Relaxed surfaces of CoNi4Be (P4/mmm)

Miller indices refer to the conventional cell with roughly a = 2.5 Å, c = 9.7 Å. A slab's termination, or an adsorbate's site, needn't be the most stable one. Unless it was free, the lattice is the bulk crystal's, which may come from another functional.

A (103) slab (12 Be, 12 Co and 48 Ni atoms), relaxed in r2SCAN:
72
Lattice="2.4726 0 0 0 24.4747 0 0 0 24.1422" pbc="T T F"
Be 1.236 7.6 7.097
Ni 0 9.515 7.069
Ni 1.236 11.621 7.131
Be 1.236 19.838 7.097
Ni 0 21.752 7.069
Ni 1.236 23.858 7.131
Co 0 1.486 7.252
Ni 1.236 3.625 7.264
Ni 0 5.746 7.293
Co 0 13.724 7.252
Ni 1.236 15.863 7.264
Ni 0 17.984 7.293
Ni 0 7.965 8.924
Ni 0 20.203 8.924
Co 0 0.012 9.137
Be 1.236 6.124 9.075
Ni 1.236 10.118 9.075
Co 0 12.249 9.137
Be 1.236 18.362 9.075
Ni 1.236 22.355 9.075
Ni 1.236 2.129 9.212
Ni 1.236 14.366 9.212
Ni 0 4.273 9.273
Ni 0 16.511 9.273
Ni 0 6.464 10.905
Ni 0 18.702 10.905
Ni 1.236 8.605 10.995
Ni 1.236 20.843 10.995
Be 1.236 4.619 11.082
Co 0 10.738 11.116
Be 1.236 16.856 11.082
Co 0 22.976 11.116
Ni 1.236 0.627 11.18
Ni 1.236 12.864 11.18
Ni 0 2.771 11.251
Ni 0 15.009 11.251
Ni 0 4.97 12.892
Ni 0 17.207 12.892
Ni 1.236 7.114 12.962
Co 0 9.24 13.026
Ni 1.236 19.352 12.962
Co 0 21.477 13.026
Be 1.236 3.123 13.06
Ni 1.236 11.373 13.147
Be 1.236 15.36 13.06
Ni 1.236 23.61 13.147
Ni 0 1.277 13.237
Ni 0 13.514 13.237
Ni 0 3.468 14.869
Ni 1.236 5.612 14.93
Ni 0 15.705 14.869
Ni 1.236 17.85 14.93
Co 0 7.729 15.005
Co 0 19.967 15.005
Be 1.236 1.617 15.067
Ni 1.236 9.861 15.067
Be 1.236 13.854 15.067
Ni 1.236 22.098 15.067
Ni 0 12.013 15.218
Ni 0 24.251 15.218
Ni 0 1.995 16.849
Ni 0 14.232 16.849
Ni 1.236 4.116 16.878
Co 0 6.255 16.89
Ni 1.236 16.353 16.878
Co 0 18.492 16.89
Be 1.236 0.141 17.045
Ni 1.236 8.358 17.011
Be 1.236 12.378 17.045
Ni 1.236 20.595 17.011
Ni 0 10.463 17.073
Ni 0 22.701 17.073

A (001) slab (2 Be, 2 Co and 8 Ni atoms, net moment 0.2 μB), relaxed in r2SCAN with the first 6 atoms held:
12
Lattice="2.4726 0 0 0 2.4726 0 0 0 31.7306" pbc="T T F"
Ni 1.236 1.236 11.532
Co 0 0 13.26
Ni 1.236 1.236 14.988
Ni 0 0 16.743
Be 1.236 1.236 18.126
Ni 0 0 19.51
Ni 0 0 7.035
Be 1.236 1.236 8.362
Ni 0 0 9.784
Ni 1.236 1.236 21.269
Co 0 0 23.016
Ni 1.236 1.236 24.668

A (102) slab (10 Be, 10 Co and 40 Ni atoms, net moment 0.2 μB), relaxed in r2SCAN:
60
Lattice="2.4726 0 0 0 21.8344 0 0 0 25.0418" pbc="T T F"
Be 1.236 3.713 7.153
Ni 0 1.967 7.501
Ni 0 12.933 7.611
Ni 1.236 21.689 7.827
Ni 1.236 10.829 7.853
Co 0 8.698 8.202
Co 0 19.574 8.183
Ni 1.236 6.6 8.408
Ni 1.236 17.476 8.435
Ni 0 4.506 8.703
Ni 0 15.376 8.686
Be 1.236 2.668 9.202
Be 1.236 13.615 9.269
Ni 0 0.863 9.687
Ni 0 11.804 9.72
Ni 1.236 9.667 10.024
Ni 1.236 20.567 9.995
Co 0 7.548 10.287
Co 0 18.458 10.293
Ni 1.236 5.451 10.637
Ni 1.236 16.342 10.611
Ni 0 3.339 10.925
Ni 0 14.246 10.97
Be 1.236 1.54 11.401
Be 1.236 12.451 11.45
Ni 0 10.659 11.921
Ni 0 21.576 11.879
Ni 1.236 8.528 12.205
Ni 1.236 19.443 12.191
Co 0 6.437 12.521
Co 0 17.355 12.521
Ni 1.236 4.347 12.837
Ni 1.236 15.266 12.851
Ni 0 2.216 13.121
Ni 0 13.133 13.163
Be 1.236 0.423 13.591
Be 1.236 11.335 13.64
Ni 0 9.536 14.116
Ni 0 20.463 14.072
Ni 1.236 7.424 14.404
Ni 1.236 18.368 14.431
Co 0 16.251 14.748
Co 0 5.327 14.755
Ni 1.236 3.208 15.017
Ni 1.236 14.142 15.047
Ni 0 1.07 15.321
Ni 0 12.012 15.355
Be 1.236 10.206 15.84
Be 1.236 21.094 15.772
Ni 0 8.369 16.339
Ni 0 19.333 16.356
Ni 1.236 6.275 16.634
Ni 1.236 17.233 16.606
Co 0 4.176 16.839
Co 0 15.135 16.859
Ni 1.236 2.045 17.189
Ni 1.236 13.02 17.215
Ni 0 21.776 17.43
Ni 0 10.908 17.541
Be 1.236 9.161 17.889

A (101) slab (10 Be, 10 Co and 40 Ni atoms), relaxed in r2SCAN with the first 24 atoms held:
60
Lattice="2.4726 0 0 0 20.0843 0 0 0 25.9174" pbc="T T F"
Be 1.236 4.412 10.945
Co 0 9.433 10.945
Be 1.236 14.454 10.945
Co 0 19.476 10.945
Ni 1.236 7.454 11.718
Ni 1.236 17.497 11.718
Ni 0 2.767 11.803
Ni 0 12.809 11.803
Ni 0 5.449 12.484
Ni 0 15.491 12.484
Ni 1.236 0.761 12.569
Ni 1.236 10.804 12.569
Be 1.236 3.804 13.342
Co 0 8.825 13.342
Be 1.236 13.846 13.342
Co 0 18.867 13.342
Ni 1.236 6.846 14.115
Ni 1.236 16.888 14.115
Ni 0 2.158 14.199
Ni 0 12.201 14.199
Ni 0 4.84 14.881
Ni 0 14.882 14.881
Ni 1.236 0.153 14.965
Ni 1.236 10.195 14.965
Ni 0 3.996 7.106
Ni 0 14.038 7.106
Ni 0 6.611 7.727
Ni 0 16.654 7.727
Ni 1.236 2.006 7.809
Ni 1.236 12.048 7.809
Co 0 0.003 8.62
Be 1.236 5.03 8.586
Co 0 10.046 8.62
Be 1.236 15.072 8.586
Ni 1.236 8.056 9.238
Ni 1.236 18.098 9.238
Ni 0 3.373 9.412
Ni 0 13.415 9.412
Ni 0 6.076 10.097
Ni 0 16.118 10.097
Ni 1.236 1.366 10.178
Ni 1.236 11.408 10.178
Be 1.236 3.191 15.734
Be 1.236 13.233 15.734
Co 0 8.24 15.755
Co 0 18.282 15.755
Ni 1.236 6.217 16.487
Ni 1.236 16.259 16.487
Ni 0 1.533 16.634
Ni 0 11.575 16.634
Ni 0 4.177 17.326
Ni 0 14.22 17.326
Ni 1.236 9.593 17.382
Ni 1.236 19.635 17.382
Be 1.236 2.575 18.026
Co 0 7.598 18.032
Be 1.236 12.617 18.026
Co 0 17.64 18.032
Ni 1.236 5.661 18.793
Ni 1.236 15.703 18.793
